Relaxed crystal structures

Hf7SiO16 (P1), relaxed in r2SCAN:
{"group": "P1", "cell": {"a": 7.308, "b": 7.363, "c": 10.115, "alpha": 84.46, "beta": 84.44, "gamma": 86.27}, "sites": [["Hf", "1a", 0, 0, 0], ["Hf", "1a", 0.001, 0.0224, 0.4892], ["Hf", "1a", 0.1693, 0.2613, 0.2176], ["Hf", "1a", 0.1904, 0.2367, 0.7384], ["Hf", "1a", 0.2032, 0.7298, 0.2293], ["Hf", "1a", 0.228, 0.7095, 0.7061], ["Hf", "1a", 0.4604, 0.0563, 0.499], ["Hf", "1a", 0.4912, 0.4981, 0.9871], ["Hf", "1a", 0.6586, 0.78, 0.2157], ["Hf", "1a", 0.6766, 0.7621, 0.7271], ["Hf", "1a", 0.7004, 0.2385, 0.2254], ["Hf", "1a", 0.7165, 0.2256, 0.7226], ["Hf", "1a", 0.9458, 0.5385, 0.4892], ["Hf", "1a", 0.9725, 0.5509, 0.9833], ["Si", "1a", 0.4914, 0.057, 0.9861], ["Si", "1a", 0.5122, 0.5315, 0.4725], ["O", "1a", 0.0369, 0.7957, 0.3961], ["O", "1a", 0.06, 0.7941, 0.8818], ["O", "1a", 0.1168, 0.48, 0.3279], ["O", "1a", 0.13, 0.9953, 0.1681], ["O", "1a", 0.1518, 0.4655, 0.8297], ["O", "1a", 0.1891, 0.9846, 0.6326], ["O", "1a", 0.2345, 0.5278, 0.0877], ["O", "1a", 0.2478, 0.1097, 0.388], ["O", "1a", 0.2744, 0.0879, 0.9194], ["O", "1a", 0.3, 0.5138, 0.5701], ["O", "1a", 0.4198, 0.6776, 0.3406], ["O", "1a", 0.4312, 0.6714, 0.8288], ["O", "1a", 0.4329, 0.2143, 0.121], ["O", "1a", 0.4512, 0.8421, 0.0863], ["O", "1a", 0.4522, 0.1922, 0.6634], ["O", "1a", 0.4861, 0.7906, 0.5844], ["O", "1a", 0.5375, 0.326, 0.4029], ["O", "1a", 0.5598, 0.2719, 0.898], ["O", "1a", 0.6256, 0.9634, 0.8525], ["O", "1a", 0.6275, 0.9909, 0.3338], ["O", "1a", 0.6497, 0.5068, 0.1398], ["O", "1a", 0.6636, 0.479, 0.6101], ["O", "1a", 0.7225, 0.034, 0.0823], ["O", "1a", 0.7237, 0.6118, 0.3886], ["O", "1a", 0.7485, 0.0155, 0.5985], ["O", "1a", 0.7515, 0.5719, 0.8809], ["O", "1a", 0.9094, 0.2049, 0.3439], ["O", "1a", 0.929, 0.736, 0.1285], ["O", "1a", 0.9363, 0.1663, 0.8379], ["O", "1a", 0.9498, 0.7017, 0.6426], ["O", "1a", 0.9559, 0.2952, 0.0901], ["O", "1a", 0.9846, 0.2883, 0.5984]]}

Sr3Ga2O6 (Pa-3), no spin, relaxed in r2SCAN:
{"group": "Pa-3", "cell": {"a": 16.117}, "sites": [["Sr", "4a", 0, 0, 0], ["Sr", "4b", 0.5, 0.5, 0.5], ["Sr", "8c", 0.2524, 0.2524, 0.2524], ["Sr", "8c", 0.3739, 0.3739, 0.3739], ["Sr", "24d", 0.1364, 0.3738, 0.123], ["Sr", "24d", 0.3788, 0.385, 0.1247], ["Ga", "24d", 0.2522, 0.0119, 0.0177], ["Ga", "24d", 0.2437, 0.2343, 0.0031], ["O", "24d", 0.277, 0.1234, 0.0041], ["O", "24d", 0.484, 0.1305, 0.2496], ["O", "24d", 0.2676, 0.2804, 0.103], ["O", "24d", 0.2363, 0.4021, 0.287], ["O", "24d", 0.3498, 0.963, 0.9846], ["O", "24d", 0.1507, 0.9873, 0.9765]]}

Cd3Ga2Te6 (C2), relaxed in r2SCAN:
{"group": "C2", "cell": {"a": 14.255, "b": 6.261, "c": 8.858, "beta": 110.59}, "sites": [["Cd", "2a", 0, 0, 0], ["Cd", "4c", 0.1577, 0.4645, 0.8127], ["Ga", "4c", 0.1695, 0.4608, 0.3425], ["Te", "4c", 0.0147, 0.2098, 0.2867], ["Te", "4c", 0.1597, 0.7431, 0.5618], ["Te", "4c", 0.1682, 0.7025, 0.0927]]}

La4Mo2O11 (P42/n), relaxed in r2SCAN:
{"group": "P4_2/n", "origin": 2, "cell": {"a": 13.017, "c": 5.665}, "sites": [["La", "8g", 0.1126, 0.6979, 0.077], ["La", "8g", 0.1173, 0.1818, 0.4963], ["Mo", "8g", 0.0238, 0.59, 0.5763], ["O", "2a", 0.25, 0.25, 0.25], ["O", "2b", 0.25, 0.25, 0.75], ["O", "8g", 0.0004, 0.9147, 0.8105], ["O", "8g", 0.0302, 0.3075, 0.2034], ["O", "8g", 0.0432, 0.3399, 0.6768], ["O", "8g", 0.0474, 0.8746, 0.2812], ["O", "8g", 0.1482, 0.7021, 0.4981]]}

SrCu2O2 (I41/amd), relaxed in PBEsol:
{"group": "I4_1/amd", "origin": 2, "cell": {"a": 5.418, "c": 9.736}, "sites": [["Sr", "4a", 0, 0.75, 0.125], ["Cu", "8d", 0, 0, 0.5], ["O", "8e", 0, 0.25, 0.1241]]}
